Relaxed structures: I4/mmm Na4OI2(001) on Fm-3m NaI(100)

1 cell of Na4OI2(001) on 1 of NaI(100), with [100] along [011]; the film is strained by −1.9% and −1.9% in the plane and +1.5% along its normal. The learned potential PET-MAD placed the film on the substrate, for up to three pairs of terminations. DFT then relaxed up to 6 Å on each side of the interface, with the rest of the substrate held and the rest of the film rigid, and the same atoms of each slab alone.

The interface (12 I, 18 Na and 3 O atoms), relaxed in r2SCAN+rVV10:
33
Lattice="4.512 0 0 0 4.512 0 0 0 53.76" pbc="T T F"
I 0.006 4.511 6.919
Na 2.263 2.256 7.092
Na 0.012 0.005 10.128
I 2.259 2.257 10.194
I 0 0 13.351
Na 2.256 2.256 13.351
Na 0 0 16.542
I 2.256 2.256 16.542
I 0.005 0.001 19.717
Na 2.262 2.256 19.734
Na 0.007 0 22.869
I 2.264 2.256 22.927
I 0.008 0.001 26.05
Na 2.264 2.257 26.189
Na 2.264 0.001 28.474
Na 0.009 2.256 28.468
O 2.265 2.257 28.47
Na 2.264 2.257 30.742
I 0.008 0 30.92
I 2.264 2.256 33.997
Na 0.008 0.001 34.175
O 0.009 0.001 36.454
Na 0.005 2.257 36.453
Na 2.266 4.511 36.454
Na 0.008 0.001 38.733
I 2.264 2.256 38.91
I 0.008 0 41.988
Na 2.264 2.257 42.165
Na 2.272 0.005 44.437
Na 0.011 2.252 44.433
O 2.269 2.26 44.426
Na 2.265 2.255 46.681
I 0.004 0 46.9

The strained slab of I4/mmm Na4OI2(001) alone (6 I, 12 Na and 3 O atoms), relaxed in r2SCAN+rVV10:
21
Lattice="4.512 0 0 0 4.512 0 0 0 34.56" pbc="T T F"
I 0.002 0 6.835
Na 2.261 2.256 7.06
Na 2.258 0.002 9.303
Na 0.007 2.255 9.303
O 2.262 2.258 9.309
Na 2.261 2.256 11.567
I 0.005 0 11.745
I 2.261 2.256 14.822
Na 0.005 0 14.999
O 0.006 0 17.279
Na 0.002 2.257 17.278
Na 2.262 4.51 17.279
Na 0.005 0 19.557
I 2.261 2.256 19.735
I 0.005 0 22.812
Na 2.261 2.256 22.99
Na 2.269 0.005 25.261
Na 0.008 2.251 25.258
O 2.266 2.259 25.251
Na 2.262 2.254 27.506
I 0.001 4.511 27.724
